Relaxed structures from a DFT study of Br2 adsorbed on bare Rh(111)

They can include metastable forms and reference structures, such as a clean host or a free molecule. Learned potentials proposed many of the starting structures, and made any amorphous part.

A slab (Br2Rh64), relaxed in r2SCAN+rVV10 with the first 32 atoms held:
66
Lattice="10.7142 0 0 -5.3571 9.2788 0 0 0 23" pbc="T T F"
Rh 0 1.546 5
Rh 2.679 1.546 5
Rh 5.357 1.546 5
Rh 8.036 1.546 5
Rh -1.339 3.866 5
Rh 1.339 3.866 5
Rh 4.018 3.866 5
Rh 6.696 3.866 5
Rh -2.679 6.186 5
Rh 0 6.186 5
Rh 2.679 6.186 5
Rh 5.357 6.186 5
Rh -4.018 8.506 5
Rh -1.339 8.506 5
Rh 1.339 8.506 5
Rh 4.018 8.506 5
Rh 1.339 0.773 7.187
Rh 4.018 0.773 7.187
Rh 6.696 0.773 7.187
Rh 9.375 0.773 7.187
Rh 0 3.093 7.187
Rh 2.679 3.093 7.187
Rh 5.357 3.093 7.187
Rh 8.036 3.093 7.187
Rh -1.339 5.413 7.187
Rh 1.339 5.413 7.187
Rh 4.018 5.413 7.187
Rh 6.696 5.413 7.187
Rh -2.679 7.732 7.187
Rh 0 7.732 7.187
Rh 2.679 7.732 7.187
Rh 5.357 7.732 7.187
Rh 1.339 2.328 9.327
Rh 4.013 2.32 9.334
Rh 6.692 2.322 9.327
Rh 9.369 2.323 9.327
Rh 5.354 4.645 9.332
Rh -0.005 4.654 9.346
Rh 2.678 4.651 9.344
Rh -4.019 6.962 9.339
Rh -1.337 6.956 9.348
Rh 1.334 6.961 9.332
Rh 4.009 6.952 9.344
Rh -5.35 9.267 9.35
Rh -2.675 9.273 9.33
Rh 2.667 9.276 9.344
Rh -2.682 4.657 9.358
Rh -0.006 9.267 9.372
Rh -0.017 1.563 11.48
Rh 2.669 1.585 11.481
Rh 5.356 1.571 11.486
Rh 8.03 1.562 11.483
Rh 1.333 3.84 11.475
Rh -1.349 3.851 11.487
Rh 4.023 3.861 11.487
Rh 6.689 3.858 11.484
Rh -2.692 6.141 11.524
Rh 0.001 6.16 11.528
Rh 2.695 6.174 11.542
Rh 5.333 6.167 11.486
Rh -4.072 8.541 11.52
Rh -1.336 8.55 11.512
Rh 1.34 8.537 11.533
Rh 4.024 8.526 11.474
Br 1.362 6.966 13.541
Br -2.724 7.75 13.497

A slab (Br2Rh64), relaxed in r2SCAN+rVV10 with the first 32 atoms held:
66
Lattice="10.7142 0 0 -5.3571 9.2788 0 0 0 23" pbc="T T F"
Rh 0 1.546 5
Rh 2.679 1.546 5
Rh 5.357 1.546 5
Rh 8.036 1.546 5
Rh -1.339 3.866 5
Rh 1.339 3.866 5
Rh 4.018 3.866 5
Rh 6.696 3.866 5
Rh -2.679 6.186 5
Rh 0 6.186 5
Rh 2.679 6.186 5
Rh 5.357 6.186 5
Rh -4.018 8.506 5
Rh -1.339 8.506 5
Rh 1.339 8.506 5
Rh 4.018 8.506 5
Rh 1.339 0.773 7.187
Rh 4.018 0.773 7.187
Rh 6.696 0.773 7.187
Rh 9.375 0.773 7.187
Rh 0 3.093 7.187
Rh 2.679 3.093 7.187
Rh 5.357 3.093 7.187
Rh 8.036 3.093 7.187
Rh -1.339 5.413 7.187
Rh 1.339 5.413 7.187
Rh 4.018 5.413 7.187
Rh 6.696 5.413 7.187
Rh -2.679 7.732 7.187
Rh 0 7.732 7.187
Rh 2.679 7.732 7.187
Rh 5.357 7.732 7.187
Rh -0.002 0.004 9.329
Rh 2.677 0.001 9.328
Rh 5.353 0.003 9.33
Rh 8.03 0.006 9.329
Rh -1.34 2.333 9.344
Rh 4.014 2.325 9.332
Rh 6.693 2.332 9.347
Rh -0.007 4.637 9.35
Rh 2.672 4.643 9.336
Rh 5.36 4.633 9.346
Rh 8.032 4.64 9.331
Rh -4.009 6.957 9.342
Rh 1.331 6.955 9.332
Rh 1.338 2.338 9.357
Rh -1.336 6.947 9.37
Rh 4.011 6.946 9.352
Rh 0 1.532 11.486
Rh 2.677 1.539 11.486
Rh 5.341 1.543 11.485
Rh 8.036 1.519 11.475
Rh -1.351 3.841 11.531
Rh 1.346 3.821 11.524
Rh 4.029 3.846 11.486
Rh 6.668 3.86 11.534
Rh -2.7 6.217 11.534
Rh -0.021 6.231 11.511
Rh 2.714 6.216 11.515
Rh 5.335 6.212 11.476
Rh -4.026 8.522 11.484
Rh -1.354 8.532 11.487
Rh 1.331 8.544 11.479
Rh 4.019 8.519 11.479
Br 8.018 4.641 13.54
Br 1.355 5.436 13.497

A slab (Br2Rh64), relaxed in r2SCAN+rVV10 with the first 32 atoms held:
66
Lattice="10.7142 0 0 -5.3571 9.2788 0 0 0 23" pbc="T T F"
Rh 0 1.546 5
Rh 2.679 1.546 5
Rh 5.357 1.546 5
Rh 8.036 1.546 5
Rh -1.339 3.866 5
Rh 1.339 3.866 5
Rh 4.018 3.866 5
Rh 6.696 3.866 5
Rh -2.679 6.186 5
Rh 0 6.186 5
Rh 2.679 6.186 5
Rh 5.357 6.186 5
Rh -4.018 8.506 5
Rh -1.339 8.506 5
Rh 1.339 8.506 5
Rh 4.018 8.506 5
Rh 1.339 0.773 7.187
Rh 4.018 0.773 7.187
Rh 6.696 0.773 7.187
Rh 9.375 0.773 7.187
Rh 0 3.093 7.187
Rh 2.679 3.093 7.187
Rh 5.357 3.093 7.187
Rh 8.036 3.093 7.187
Rh -1.339 5.413 7.187
Rh 1.339 5.413 7.187
Rh 4.018 5.413 7.187
Rh 6.696 5.413 7.187
Rh -2.679 7.732 7.187
Rh 0 7.732 7.187
Rh 2.679 7.732 7.187
Rh 5.357 7.732 7.187
Rh 0 0.002 9.33
Rh 5.352 0.001 9.335
Rh -1.341 2.33 9.34
Rh 1.337 2.322 9.327
Rh 4.018 2.321 9.331
Rh 6.69 2.329 9.348
Rh 2.674 4.644 9.334
Rh 5.364 4.634 9.346
Rh 8.032 4.643 9.333
Rh -4.009 6.955 9.344
Rh 1.328 6.962 9.331
Rh 4.02 6.955 9.327
Rh 8.019 0.001 9.354
Rh -0.01 4.651 9.371
Rh -1.349 6.96 9.352
Rh -2.665 9.272 9.355
Rh 0.004 1.542 11.484
Rh 8.041 1.526 11.472
Rh 2.664 1.56 11.487
Rh 5.339 1.578 11.485
Rh -1.322 3.847 11.537
Rh 1.35 3.852 11.488
Rh 3.998 3.864 11.486
Rh 6.667 3.86 11.536
Rh -2.718 6.199 11.527
Rh 0.027 6.157 11.508
Rh 2.703 6.171 11.481
Rh 5.324 6.21 11.479
Rh -4.042 8.522 11.488
Rh -1.389 8.542 11.527
Rh 1.378 8.529 11.516
Rh 4.025 8.512 11.48
Br 8.039 4.612 13.538
Br 0.006 7.762 13.495

A slab (Br2Rh64), relaxed in rev-vdW-DF2 with the first 32 atoms held:
66
Lattice="10.7806 0 0 -5.3903 9.3363 0 0 0 23.1426" pbc="T T F"
Rh 0 1.556 5.031
Rh 2.696 1.556 5.031
Rh 5.39 1.556 5.031
Rh 8.086 1.556 5.031
Rh -1.347 3.89 5.031
Rh 1.347 3.89 5.031
Rh 4.043 3.89 5.031
Rh 6.737 3.89 5.031
Rh -2.696 6.224 5.031
Rh 0 6.224 5.031
Rh 2.696 6.224 5.031
Rh 5.39 6.224 5.031
Rh -4.043 8.559 5.031
Rh -1.347 8.559 5.031
Rh 1.347 8.559 5.031
Rh 4.043 8.559 5.031
Rh 1.347 0.778 7.232
Rh 4.043 0.778 7.232
Rh 6.737 0.778 7.232
Rh 9.433 0.778 7.232
Rh 0 3.112 7.232
Rh 2.696 3.112 7.232
Rh 5.39 3.112 7.232
Rh 8.086 3.112 7.232
Rh -1.347 5.447 7.232
Rh 1.347 5.447 7.232
Rh 4.043 5.447 7.232
Rh 6.738 5.447 7.232
Rh -2.696 7.78 7.232
Rh 0 7.78 7.232
Rh 2.696 7.78 7.232
Rh 5.39 7.78 7.232
Rh -0.002 0.003 9.389
Rh 5.384 0.002 9.397
Rh 8.069 0 9.411
Rh -1.35 2.345 9.4
Rh 1.344 2.337 9.387
Rh 4.041 2.336 9.391
Rh 6.731 2.344 9.407
Rh -0.011 4.68 9.428
Rh 2.689 4.673 9.393
Rh 5.395 4.664 9.406
Rh 8.081 4.672 9.394
Rh -4.036 6.999 9.403
Rh -1.358 7.004 9.413
Rh 1.336 7.005 9.393
Rh 4.043 6.999 9.387
Rh -2.684 9.331 9.413
Rh 8.091 1.536 11.544
Rh 0.003 1.551 11.557
Rh 2.681 1.57 11.558
Rh 5.372 1.587 11.556
Rh -1.33 3.869 11.607
Rh 1.358 3.877 11.56
Rh 4.023 3.889 11.559
Rh 6.706 3.883 11.605
Rh -2.734 6.239 11.598
Rh 0.026 6.195 11.579
Rh 2.719 6.21 11.553
Rh 5.357 6.248 11.551
Rh -4.066 8.574 11.559
Rh -1.397 8.596 11.596
Rh 1.387 8.583 11.586
Rh 4.051 8.564 11.552
Br 8.088 4.64 13.614
Br 0.006 7.812 13.572

A slab (Br2Rh64), relaxed in vdW-DF2 with the first 32 atoms held:
66
Lattice="11.1738 0 0 -5.5869 9.6768 0 0 0 23.9867" pbc="T T F"
Rh 0 1.612 5.214
Rh 2.794 1.612 5.214
Rh 5.587 1.612 5.214
Rh 8.381 1.612 5.214
Rh -1.396 4.032 5.214
Rh 1.396 4.032 5.214
Rh 4.19 4.032 5.214
Rh 6.983 4.032 5.214
Rh -2.794 6.451 5.214
Rh 0 6.451 5.214
Rh 2.794 6.451 5.214
Rh 5.587 6.451 5.214
Rh -4.19 8.871 5.214
Rh -1.396 8.871 5.214
Rh 1.396 8.871 5.214
Rh 4.19 8.871 5.214
Rh 1.396 0.806 7.495
Rh 4.19 0.806 7.495
Rh 6.983 0.806 7.495
Rh 9.777 0.806 7.495
Rh 0 3.226 7.495
Rh 2.794 3.226 7.495
Rh 5.587 3.226 7.495
Rh 8.381 3.226 7.495
Rh -1.396 5.645 7.495
Rh 1.396 5.645 7.495
Rh 4.19 5.645 7.495
Rh 6.983 5.645 7.495
Rh -2.794 8.064 7.495
Rh 0 8.064 7.495
Rh 2.794 8.064 7.495
Rh 5.587 8.064 7.495
Rh 0 0.003 9.724
Rh 5.582 0.001 9.735
Rh -1.398 2.432 9.738
Rh 1.394 2.421 9.722
Rh 4.19 2.42 9.726
Rh 6.977 2.432 9.747
Rh 2.788 4.842 9.729
Rh 5.596 4.831 9.746
Rh 8.376 4.842 9.73
Rh -4.179 7.252 9.742
Rh 1.384 7.26 9.728
Rh 4.192 7.254 9.72
Rh -0.014 4.853 9.777
Rh -1.407 7.258 9.754
Rh -2.774 9.667 9.758
Rh 2.772 9.675 9.754
Rh 0.005 1.606 11.974
Rh 2.778 1.63 11.978
Rh 5.567 1.648 11.973
Rh 8.39 1.59 11.959
Rh -1.372 4.008 12.031
Rh 1.411 4.016 11.979
Rh 4.17 4.029 11.977
Rh 6.945 4.026 12.029
Rh 0.035 6.414 11.997
Rh 2.823 6.434 11.967
Rh -2.84 6.468 12.015
Rh 5.551 6.478 11.967
Rh -4.217 8.886 11.979
Rh -1.457 8.916 12.023
Rh 1.449 8.899 12.009
Rh 4.202 8.877 11.97
Br 0.009 8.109 14.109
Br 8.388 4.782 14.16

A slab (Br2Rh64), relaxed in RPBE with the first 32 atoms held:
66
Lattice="10.8985 0 0 -5.4492 9.4384 0 0 0 23.3956" pbc="T T F"
Rh 0 1.573 5.086
Rh 2.725 1.573 5.086
Rh 5.449 1.573 5.086
Rh 8.174 1.573 5.086
Rh -1.362 3.933 5.086
Rh 1.362 3.933 5.086
Rh 4.087 3.933 5.086
Rh 6.811 3.933 5.086
Rh -2.725 6.292 5.086
Rh 0 6.292 5.086
Rh 2.725 6.292 5.086
Rh 5.449 6.292 5.086
Rh -4.087 8.652 5.086
Rh -1.362 8.652 5.086
Rh 1.362 8.652 5.086
Rh 4.087 8.652 5.086
Rh 1.362 0.786 7.311
Rh 4.087 0.786 7.311
Rh 6.811 0.786 7.311
Rh 9.536 0.786 7.311
Rh 0 3.146 7.311
Rh 2.725 3.146 7.311
Rh 5.449 3.146 7.311
Rh 8.174 3.146 7.311
Rh -1.362 5.506 7.311
Rh 1.362 5.506 7.311
Rh 4.087 5.506 7.311
Rh 6.811 5.506 7.311
Rh -2.725 7.865 7.311
Rh 0 7.865 7.311
Rh 2.725 7.865 7.311
Rh 5.449 7.865 7.311
Rh -0.001 0.003 9.488
Rh 5.443 0.002 9.497
Rh 8.155 0 9.512
Rh -1.365 2.372 9.5
Rh 1.358 2.362 9.486
Rh 4.085 2.362 9.49
Rh 6.804 2.371 9.507
Rh -0.013 4.733 9.533
Rh 2.718 4.724 9.492
Rh 5.455 4.714 9.506
Rh 8.169 4.723 9.495
Rh -4.079 7.075 9.504
Rh -1.374 7.08 9.515
Rh 1.349 7.082 9.493
Rh 4.087 7.075 9.486
Rh -2.711 9.431 9.515
Rh 0.004 1.568 11.677
Rh 2.709 1.588 11.68
Rh 5.429 1.606 11.676
Rh 8.181 1.551 11.664
Rh -1.347 3.913 11.735
Rh 1.372 3.919 11.681
Rh 4.066 3.931 11.68
Rh 6.78 3.926 11.733
Rh -2.766 6.303 11.724
Rh 0.029 6.266 11.706
Rh 2.75 6.277 11.673
Rh 5.414 6.318 11.672
Rh -4.111 8.668 11.68
Rh -1.412 8.69 11.724
Rh 1.402 8.677 11.713
Rh 4.096 8.658 11.673
Br 0.015 7.909 13.732
Br 8.166 4.672 13.777
